Relaxed crystal structures

Ca2Pt3Al9 (Cmcm), relaxed in r2SCAN:
{"group": "Cmcm", "cell": {"a": 13.11, "b": 7.624, "c": 9.483}, "sites": [["Ca", "8g", 0.163, 0.1666, 0.25], ["Pt", "4a", 0, 0, 0], ["Pt", "8e", 0.329, 0, 0], ["Al", "4c", 0, 0.8689, 0.25], ["Al", "8f", 0, 0.3334, 0.0556], ["Al", "8g", 0.1023, 0.5578, 0.25], ["Al", "16h", 0.167, 0.1677, 0.5754]]}

Nd2Co3Al9 (Cmcm), relaxed in PBEsol:
{"group": "Cmcm", "cell": {"a": 12.736, "b": 7.482, "c": 9.364}, "sites": [["Nd", "8g", 0.1605, 0.1678, 0.25], ["Co", "4a", 0, 0, 0], ["Co", "8e", 0.3301, 0, 0], ["Al", "4c", 0, 0.8729, 0.25], ["Al", "8f", 0, 0.3327, 0.0373], ["Al", "8g", 0.1067, 0.5548, 0.25], ["Al", "16h", 0.1682, 0.167, 0.5701]]}

Na2Pt3Al9 (Cmcm), relaxed in r2SCAN:
{"group": "Cmcm", "cell": {"a": 12.988, "b": 7.526, "c": 9.613}, "sites": [["Na", "8g", 0.1655, 0.1663, 0.25], ["Pt", "4a", 0, 0, 0], ["Pt", "8e", 0.3305, 0, 0], ["Al", "4c", 0, 0.8745, 0.25], ["Al", "8f", 0, 0.3337, 0.0635], ["Al", "8g", 0.1054, 0.5605, 0.25], ["Al", "16h", 0.1665, 0.1671, 0.5696]]}
